Relaxed structures: P63/mmc MoS2(0001) on Cmc21 Zn2PN3(100)

6 cells of MoS2(0001) on 2 of Zn2PN3(100), with [1-100] along [010]; the film is strained by +3.3% and −1.1% in the plane and +0.0% along its normal. The learned potential PET-MAD placed the film on the substrate, for up to three pairs of terminations. DFT then relaxed up to 6 Å on each side of the interface, with the rest of the substrate held and the rest of the film rigid, and the same atoms of each slab alone.

The interface (24 Mo, 48 N, 16 P, 48 S and 32 Zn atoms), relaxed in r2SCAN+rVV10:
168
Lattice="0 5.4378 0 -9.8398 0 0 0 0 56" pbc="T T F"
N -7.852 1.644 7.497
N -2.932 1.644 7.497
N -5.393 3.795 7.498
N -0.473 3.795 7.498
Zn -9.748 1.952 7.583
Zn -4.828 1.952 7.583
Zn -7.286 3.486 7.586
Zn -2.366 3.486 7.586
P -7.446 0.882 8.848
P -2.526 0.882 8.848
P -4.986 4.558 8.848
P -0.066 4.558 8.848
N -5.73 0.652 8.866
N -0.81 0.652 8.866
N -8.19 4.788 8.868
N -3.27 4.788 8.868
N -7.843 1.648 10.226
N -2.923 1.648 10.226
N -5.383 3.79 10.225
N -0.463 3.79 10.225
Zn -9.835 1.855 10.449
Zn -4.915 1.855 10.449
Zn -7.375 3.583 10.448
Zn -2.455 3.583 10.448
Zn -7.383 0.866 11.998
Zn -2.463 0.866 11.998
Zn -4.925 4.571 11.998
Zn -0.005 4.571 11.998
N -5.39 1.066 12.202
N -0.47 1.066 12.202
N -7.85 4.371 12.202
N -2.93 4.371 12.202
P -4.982 1.851 13.546
P -0.062 1.851 13.546
N -8.201 2.075 13.546
N -3.281 2.075 13.546
N -5.741 3.363 13.546
N -0.821 3.363 13.546
P -7.442 3.587 13.546
P -2.522 3.587 13.546
N -5.39 1.066 14.89
N -0.47 1.066 14.89
N -7.85 4.371 14.89
N -2.93 4.371 14.89
Zn -7.38 0.866 15.08
Zn -2.46 0.866 15.08
Zn -4.92 4.572 15.08
Zn -0.001 4.572 15.08
Zn -4.92 1.853 16.667
Zn -0.001 1.853 16.667
Zn -7.38 3.584 16.667
Zn -2.46 3.584 16.667
N -7.85 1.653 16.857
N -2.93 1.653 16.857
N -5.39 3.785 16.857
N -0.47 3.785 16.857
N -5.741 0.644 18.201
N -0.821 0.644 18.201
P -7.442 0.868 18.201
P -2.522 0.868 18.201
P -4.982 4.57 18.201
P -0.062 4.57 18.201
N -8.201 4.794 18.201
N -3.281 4.794 18.201
N -7.857 1.655 19.544
N -2.932 1.655 19.548
N -5.392 3.784 19.548
N -0.476 3.783 19.545
Zn -4.92 1.856 19.736
Zn -0.007 1.855 19.737
Zn -7.38 3.58 19.73
Zn -2.467 3.585 19.743
Zn -7.389 0.859 21.298
Zn -2.465 0.865 21.316
Zn -4.93 4.579 21.314
Zn -0.005 4.574 21.303
N -5.399 1.083 21.507
N -0.471 1.074 21.508
N -7.85 4.354 21.5
N -2.94 4.367 21.513
P -4.993 1.84 22.887
P -0.096 1.839 22.892
N -8.217 2.067 22.883
N -3.289 2.077 22.879
N -5.754 3.367 22.896
N -0.832 3.369 22.868
P -7.467 3.593 22.883
P -2.541 3.606 22.893
Zn -7.301 0.785 24.17
N -5.387 1.047 24.222
N -0.523 1.066 24.225
N -7.897 4.387 24.208
N -2.931 4.379 24.238
Zn -9.817 4.647 24.213
Zn -2.445 0.833 24.291
Zn -4.85 4.614 24.262
S -2.897 1.397 26.945
S -4.604 4.125 26.989
S -1.192 4.124 26.976
S -9.4 1.423 27.054
S -6.24 1.422 27.065
S -7.817 4.141 27.104
Mo -4.547 0.523 28.526
Mo -1.246 0.52 28.522
Mo -2.894 3.242 28.481
Mo -9.45 3.237 28.606
Mo -6.189 3.238 28.609
Mo -7.821 0.518 28.65
S -2.895 1.429 30.037
S -9.499 1.405 30.143
S -6.14 1.404 30.145
S -4.497 4.139 30.072
S -1.296 4.139 30.072
S -7.82 4.116 30.18
S -7.819 0.551 33.213
S -4.539 0.551 33.213
S -1.259 0.551 33.213
S -9.459 3.27 33.213
S -6.179 3.27 33.213
S -2.899 3.27 33.213
Mo -9.459 1.445 34.76
Mo -6.179 1.445 34.76
Mo -2.899 1.445 34.76
Mo -7.819 4.164 34.76
Mo -4.539 4.164 34.76
Mo -1.259 4.164 34.76
S -7.819 0.551 36.308
S -4.539 0.551 36.308
S -1.26 0.551 36.308
S -9.459 3.27 36.308
S -6.179 3.27 36.308
S -2.9 3.27 36.308
S -9.46 1.45 39.416
S -6.18 1.45 39.416
S -2.9 1.45 39.416
S -7.82 4.169 39.416
S -4.54 4.169 39.416
S -1.26 4.169 39.416
Mo -7.82 0.557 40.962
Mo -4.54 0.557 40.962
Mo -1.26 0.557 40.962
Mo -9.46 3.276 40.962
Mo -6.18 3.276 40.962
Mo -2.9 3.276 40.962
S -9.46 1.45 42.51
S -6.18 1.45 42.51
S -2.9 1.45 42.51
S -7.82 4.169 42.51
S -4.54 4.169 42.51
S -1.26 4.169 42.51
S -7.821 0.55 45.556
S -4.541 0.55 45.556
S -1.261 0.55 45.556
S -9.461 3.269 45.556
S -6.181 3.269 45.556
S -2.901 3.269 45.556
Mo -9.461 1.442 47.103
Mo -6.181 1.442 47.103
Mo -2.901 1.442 47.103
Mo -7.821 4.161 47.103
Mo -4.541 4.161 47.103
Mo -1.261 4.161 47.103
S -7.82 0.549 48.649
S -4.54 0.549 48.649
S -1.26 0.549 48.649
S -9.46 3.268 48.649
S -6.18 3.268 48.649
S -2.9 3.268 48.649

The strained slab of P63/mmc MoS2(0001) alone (24 Mo and 48 S atoms), relaxed in r2SCAN+rVV10:
72
Lattice="0 5.4378 0 -9.8398 0 0 0 0 35.84" pbc="T T F"
S -9.459 1.425 7.115
S -6.179 1.425 7.115
S -2.899 1.425 7.114
S -7.819 4.144 7.115
S -4.539 4.144 7.114
S -1.259 4.144 7.114
Mo -7.819 0.532 8.657
Mo -4.539 0.532 8.657
Mo -1.259 0.532 8.657
Mo -9.459 3.251 8.657
Mo -6.179 3.251 8.657
Mo -2.899 3.251 8.657
S -9.459 1.424 10.2
S -6.179 1.424 10.2
S -2.899 1.424 10.2
S -7.819 4.143 10.2
S -4.539 4.143 10.2
S -1.26 4.143 10.2
S -7.82 0.519 13.272
S -4.54 0.519 13.272
S -1.26 0.519 13.272
S -9.46 3.238 13.272
S -6.18 3.238 13.272
S -2.9 3.238 13.272
Mo -9.46 1.413 14.82
Mo -6.179 1.413 14.82
Mo -2.9 1.413 14.82
Mo -7.819 4.132 14.82
Mo -4.54 4.132 14.82
Mo -1.26 4.132 14.82
S -7.82 0.519 16.368
S -4.54 0.519 16.368
S -1.26 0.519 16.368
S -9.46 3.238 16.368
S -6.18 3.238 16.368
S -2.9 3.238 16.368
S -9.46 1.419 19.475
S -6.181 1.419 19.475
S -2.901 1.419 19.475
S -7.821 4.137 19.475
S -4.541 4.137 19.475
S -1.261 4.137 19.475
Mo -7.82 0.525 21.022
Mo -4.54 0.525 21.022
Mo -1.26 0.525 21.022
Mo -9.46 3.244 21.022
Mo -6.18 3.244 21.022
Mo -2.9 3.244 21.022
S -9.461 1.418 22.569
S -6.181 1.418 22.569
S -2.901 1.418 22.569
S -7.821 4.137 22.569
S -4.541 4.137 22.569
S -1.261 4.137 22.569
S -7.822 0.518 25.616
S -4.542 0.518 25.616
S -1.262 0.518 25.616
S -9.461 3.237 25.616
S -6.182 3.237 25.616
S -2.902 3.237 25.616
Mo -9.461 1.41 27.163
Mo -6.181 1.41 27.163
Mo -2.902 1.41 27.163
Mo -7.821 4.129 27.163
Mo -4.542 4.129 27.163
Mo -1.262 4.129 27.163
S -7.821 0.517 28.709
S -4.541 0.517 28.709
S -1.261 0.517 28.709
S -9.461 3.236 28.709
S -6.181 3.236 28.709
S -2.901 3.236 28.709
